Relaxed structures: CsMgAgS2

Biaxial strain was applied to CsMgAgS2 in the (010) plane. Positive strain is tensile. Indices refer to the conventional cell of the ordered crystal (Cmme). The atoms and the rest of the lattice relaxed, so that the only stress is the imposed one.

CsMgAgS2 (Cmme), relaxed in r2SCAN+D3(BJ)-ATM+SOC (our DFT code):
{"group": "Cmme", "cell": {"a": 6.176, "b": 14.147, "c": 6.174}, "sites": [["Ag", "4c", 0, 0, 0], ["Cs", "4g", 0, 0.25, 0.7712], ["Mg", "4b", 0.25, 0, 0.5], ["S", "8m", 0, 0.1039, 0.3006]]}

CsMgAgS2 (Cmme), relaxed in HISS+SOC (our DFT code):
{"group": "Cmme", "cell": {"a": 6.255, "b": 14.251, "c": 6.267}, "sites": [["Ag", "4c", 0, 0, 0], ["Cs", "4g", 0, 0.25, 0.241], ["Mg", "4b", 0.25, 0, 0.5], ["S", "8m", 0, 0.1006, 0.6988]]}

CsMgAgS2 (Cmme), relaxed in AM05 (SIESTA):
{"group": "Cmme", "cell": {"a": 6.244, "b": 14.283, "c": 6.12}, "sites": [["Ag", "4c", 0, 0, 0], ["Cs", "4g", 0, 0.25, 0.7665], ["Mg", "4b", 0.25, 0, 0.5], ["S", "8m", 0, 0.1054, 0.299]]}

CsMgAgS2 (Cmme), -3% biaxial strain in the (010) plane, relaxed in HSE06 (our DFT code):
{"group": "Cmme", "cell": {"a": 6.1, "b": 14.638, "c": 6.075}, "sites": [["Ag", "4c", 0, 0, 0], ["Cs", "4g", 0, 0.25, 0.7648], ["Mg", "4b", 0.25, 0, 0.5], ["S", "8m", 0, 0.1028, 0.3011]]}

CsMgAgS2 (Cmme), -3% biaxial strain in the (010) plane, relaxed in PBEsol (our DFT code):
{"group": "Cmme", "cell": {"a": 6.008, "b": 14.382, "c": 5.887}, "sites": [["Ag", "4c", 0, 0, 0], ["Cs", "4g", 0, 0.25, 0.7718], ["Mg", "4b", 0.25, 0, 0.5], ["S", "8m", 0, 0.1075, 0.2986]]}

CsMgAgS2 (Cmme), -3% biaxial strain in the (010) plane, relaxed in r2SCAN (our DFT code):
{"group": "Cmme", "cell": {"a": 6.039, "b": 14.568, "c": 6.043}, "sites": [["Ag", "4c", 0, 0, 0], ["Cs", "4g", 0, 0.25, 0.2292], ["Mg", "4b", 0.25, 0, 0.5], ["S", "8m", 0, 0.1042, 0.6996]]}

CsMgAgS2 (Cmme), -3% biaxial strain in the (010) plane, relaxed in r2SCAN+D3(BJ)-ATM+SOC (our DFT code):
{"group": "Cmme", "cell": {"a": 5.991, "b": 14.468, "c": 5.989}, "sites": [["Ag", "4c", 0, 0, 0], ["Cs", "4g", 0, 0.25, 0.7734], ["Mg", "4b", 0.25, 0, 0.5], ["S", "8m", 0, 0.1056, 0.3005]]}

CsMgAgS2 (Cmme), -3% biaxial strain in the (010) plane, relaxed in HISS+SOC (our DFT code):
{"group": "Cmme", "cell": {"a": 6.067, "b": 14.515, "c": 6.079}, "sites": [["Ag", "4c", 0, 0, 0], ["Cs", "4g", 0, 0.25, 0.2356], ["Mg", "4b", 0.25, 0, 0.5], ["S", "8m", 0, 0.1029, 0.699]]}

CsMgAgS2 (Cmme), -3% biaxial strain in the (010) plane, relaxed in AM05 (SIESTA):
{"group": "Cmme", "cell": {"a": 6.057, "b": 14.549, "c": 5.936}, "sites": [["Ag", "4c", 0, 0, 0], ["Cs", "4g", 0, 0.25, 0.7699], ["Mg", "4b", 0.25, 0, 0.5], ["S", "8m", 0, 0.1075, 0.2988]]}

CsMgAgS2 (Cmme), -1.5% biaxial strain in the (010) plane, relaxed in HSE06 (our DFT code):
{"group": "Cmme", "cell": {"a": 6.194, "b": 14.503, "c": 6.169}, "sites": [["Ag", "4c", 0, 0, 0], ["Cs", "4g", 0, 0.25, 0.7629], ["Mg", "4b", 0.25, 0, 0.5], ["S", "8m", 0, 0.1017, 0.3013]]}

CsMgAgS2 (Cmme), -1.5% biaxial strain in the (010) plane, relaxed in PBEsol (our DFT code):
{"group": "Cmme", "cell": {"a": 6.101, "b": 14.224, "c": 5.978}, "sites": [["Ag", "4c", 0, 0, 0], ["Cs", "4g", 0, 0.25, 0.7704], ["Mg", "4b", 0.25, 0, 0.5], ["S", "8m", 0, 0.1067, 0.2987]]}

CsMgAgS2 (Cmme), -1.5% biaxial strain in the (010) plane, relaxed in r2SCAN (our DFT code):
{"group": "Cmme", "cell": {"a": 6.132, "b": 14.411, "c": 6.137}, "sites": [["Ag", "4c", 0, 0, 0], ["Cs", "4g", 0, 0.25, 0.2304], ["Mg", "4b", 0.25, 0, 0.5], ["S", "8m", 0, 0.1033, 0.6995]]}

CsMgAgS2 (Cmme), -1.5% biaxial strain in the (010) plane, relaxed in r2SCAN+D3(BJ)-ATM+SOC (our DFT code):
{"group": "Cmme", "cell": {"a": 6.083, "b": 14.304, "c": 6.082}, "sites": [["Ag", "4c", 0, 0, 0], ["Cs", "4g", 0, 0.25, 0.7725], ["Mg", "4b", 0.25, 0, 0.5], ["S", "8m", 0, 0.1048, 0.3005]]}

CsMgAgS2 (Cmme), -1.5% biaxial strain in the (010) plane, relaxed in HISS+SOC (our DFT code):
{"group": "Cmme", "cell": {"a": 6.161, "b": 14.38, "c": 6.173}, "sites": [["Ag", "4c", 0, 0, 0], ["Cs", "4g", 0, 0.25, 0.2381], ["Mg", "4b", 0.25, 0, 0.5], ["S", "8m", 0, 0.1018, 0.6989]]}

CsMgAgS2 (Cmme), -1.5% biaxial strain in the (010) plane, relaxed in AM05 (SIESTA):
{"group": "Cmme", "cell": {"a": 6.151, "b": 14.413, "c": 6.028}, "sites": [["Ag", "4c", 0, 0, 0], ["Cs", "4g", 0, 0.25, 0.7683], ["Mg", "4b", 0.25, 0, 0.5], ["S", "8m", 0, 0.1065, 0.2989]]}

CsMgAgS2 (Cmme), +1.5% biaxial strain in the (010) plane, relaxed in HSE06 (our DFT code):
{"group": "Cmme", "cell": {"a": 6.383, "b": 14.248, "c": 6.357}, "sites": [["Ag", "4c", 0, 0, 0], ["Cs", "4g", 0, 0.25, 0.7574], ["Mg", "4b", 0.25, 0, 0.5], ["S", "8m", 0, 0.0991, 0.3014]]}

CsMgAgS2 (Cmme), +1.5% biaxial strain in the (010) plane, relaxed in PBEsol (our DFT code):
{"group": "Cmme", "cell": {"a": 6.287, "b": 13.931, "c": 6.16}, "sites": [["Ag", "4c", 0, 0, 0], ["Cs", "4g", 0, 0.25, 0.7667], ["Mg", "4b", 0.25, 0, 0.5], ["S", "8m", 0, 0.1046, 0.2988]]}

CsMgAgS2 (Cmme), +1.5% biaxial strain in the (010) plane, relaxed in r2SCAN (our DFT code):
{"group": "Cmme", "cell": {"a": 6.319, "b": 14.117, "c": 6.324}, "sites": [["Ag", "4c", 0, 0, 0], ["Cs", "4g", 0, 0.25, 0.2339], ["Mg", "4b", 0.25, 0, 0.5], ["S", "8m", 0, 0.1011, 0.6994]]}

CsMgAgS2 (Cmme), +1.5% biaxial strain in the (010) plane, relaxed in r2SCAN+D3(BJ)-ATM+SOC (our DFT code):
{"group": "Cmme", "cell": {"a": 6.269, "b": 13.996, "c": 6.267}, "sites": [["Ag", "4c", 0, 0, 0], ["Cs", "4g", 0, 0.25, 0.7696], ["Mg", "4b", 0.25, 0, 0.5], ["S", "8m", 0, 0.1029, 0.3006]]}

CsMgAgS2 (Cmme), +1.5% biaxial strain in the (010) plane, relaxed in HISS+SOC (our DFT code):
{"group": "Cmme", "cell": {"a": 6.349, "b": 14.128, "c": 6.361}, "sites": [["Ag", "4c", 0, 0, 0], ["Cs", "4g", 0, 0.25, 0.2442], ["Mg", "4b", 0.25, 0, 0.5], ["S", "8m", 0, 0.0992, 0.6987]]}

CsMgAgS2 (Cmme), +1.5% biaxial strain in the (010) plane, relaxed in AM05 (SIESTA):
{"group": "Cmme", "cell": {"a": 6.338, "b": 14.157, "c": 6.212}, "sites": [["Ag", "4c", 0, 0, 0], ["Cs", "4g", 0, 0.25, 0.7644], ["Mg", "4b", 0.25, 0, 0.5], ["S", "8m", 0, 0.1043, 0.2991]]}

CsMgAgS2 (Cmme), +3% biaxial strain in the (010) plane, relaxed in HSE06 (our DFT code):
{"group": "Cmme", "cell": {"a": 6.477, "b": 14.129, "c": 6.45}, "sites": [["Ag", "4c", 0, 0, 0], ["Cs", "4g", 0, 0.25, 0.7538], ["Mg", "4b", 0.25, 0, 0.5], ["S", "8m", 0, 0.0976, 0.3014]]}

CsMgAgS2 (Cmme), +3% biaxial strain in the (010) plane, relaxed in PBEsol (our DFT code):
{"group": "Cmme", "cell": {"a": 6.38, "b": 13.796, "c": 6.251}, "sites": [["Ag", "4c", 0, 0, 0], ["Cs", "4g", 0, 0.25, 0.7642], ["Mg", "4b", 0.25, 0, 0.5], ["S", "8m", 0, 0.1033, 0.2988]]}

CsMgAgS2 (Cmme), +3% biaxial strain in the (010) plane, relaxed in r2SCAN (our DFT code):
{"group": "Cmme", "cell": {"a": 6.412, "b": 13.979, "c": 6.417}, "sites": [["Ag", "4c", 0, 0, 0], ["Cs", "4g", 0, 0.25, 0.2361], ["Mg", "4b", 0.25, 0, 0.5], ["S", "8m", 0, 0.0998, 0.6995]]}

CsMgAgS2 (Cmme), +3% biaxial strain in the (010) plane, relaxed in r2SCAN+D3(BJ)-ATM+SOC (our DFT code):
{"group": "Cmme", "cell": {"a": 6.361, "b": 13.852, "c": 6.359}, "sites": [["Ag", "4c", 0, 0, 0], ["Cs", "4g", 0, 0.25, 0.7677], ["Mg", "4b", 0.25, 0, 0.5], ["S", "8m", 0, 0.1016, 0.3006]]}

CsMgAgS2 (Cmme), +3% biaxial strain in the (010) plane, relaxed in HISS+SOC (our DFT code):
{"group": "Cmme", "cell": {"a": 6.443, "b": 14.01, "c": 6.455}, "sites": [["Ag", "4c", 0, 0, 0], ["Cs", "4g", 0, 0.25, 0.2478], ["Mg", "4b", 0.25, 0, 0.5], ["S", "8m", 0, 0.0977, 0.6987]]}

CsMgAgS2 (Cmme), +3% biaxial strain in the (010) plane, relaxed in AM05 (SIESTA):
{"group": "Cmme", "cell": {"a": 6.432, "b": 14.035, "c": 6.303}, "sites": [["Ag", "4c", 0, 0, 0], ["Cs", "4g", 0, 0.25, 0.762], ["Mg", "4b", 0.25, 0, 0.5], ["S", "8m", 0, 0.1029, 0.2991]]}

CsMgAgS2 (Cmme), +3% biaxial strain in the (010) plane, other dimensions held, relaxed in HSE06 (our DFT code):
{"group": "Cmme", "cell": {"a": 6.477, "b": 14.374, "c": 6.45}, "sites": [["Ag", "4c", 0, 0, 0], ["Cs", "4g", 0, 0.25, 0.7509], ["Mg", "4b", 0.25, 0, 0.5], ["S", "8m", 0, 0.0964, 0.3015]]}

CsMgAgS2 (Cmme), +3% biaxial strain in the (010) plane, other dimensions held, relaxed in PBEsol (our DFT code):
{"group": "Cmme", "cell": {"a": 6.38, "b": 14.074, "c": 6.251}, "sites": [["Ag", "4c", 0, 0, 0], ["Cs", "4g", 0, 0.25, 0.7611], ["Mg", "4b", 0.25, 0, 0.5], ["S", "8m", 0, 0.1017, 0.2987]]}

CsMgAgS2 (Cmme), +3% biaxial strain in the (010) plane, other dimensions held, relaxed in r2SCAN (our DFT code):
{"group": "Cmme", "cell": {"a": 6.412, "b": 14.26, "c": 6.417}, "sites": [["Ag", "4c", 0, 0, 0], ["Cs", "4g", 0, 0.25, 0.2395], ["Mg", "4b", 0.25, 0, 0.5], ["S", "8m", 0, 0.0983, 0.6994]]}

CsMgAgS2 (Cmme), +3% biaxial strain in the (010) plane, other dimensions held, relaxed in r2SCAN+D3(BJ)-ATM+SOC (our DFT code):
{"group": "Cmme", "cell": {"a": 6.361, "b": 14.147, "c": 6.359}, "sites": [["Ag", "4c", 0, 0, 0], ["Cs", "4g", 0, 0.25, 0.7644], ["Mg", "4b", 0.25, 0, 0.5], ["S", "8m", 0, 0.1001, 0.3005]]}

CsMgAgS2 (Cmme), +3% biaxial strain in the (010) plane, other dimensions held, relaxed in HISS+SOC (our DFT code):
{"group": "Cmme", "cell": {"a": 6.443, "b": 14.253, "c": 6.455}, "sites": [["Ag", "4c", 0, 0, 0], ["Cs", "4g", 0, 0.25, 0.2512], ["Mg", "4b", 0.25, 0, 0.5], ["S", "8m", 0, 0.0964, 0.6986]]}

CsMgAgS2 (Cmme), +3% biaxial strain in the (010) plane, other dimensions held, relaxed in AM05 (SIESTA):
{"group": "Cmme", "cell": {"a": 6.432, "b": 14.284, "c": 6.303}, "sites": [["Ag", "4c", 0, 0, 0], ["Cs", "4g", 0, 0.25, 0.7593], ["Mg", "4b", 0.25, 0, 0.5], ["S", "8m", 0, 0.1016, 0.2991]]}
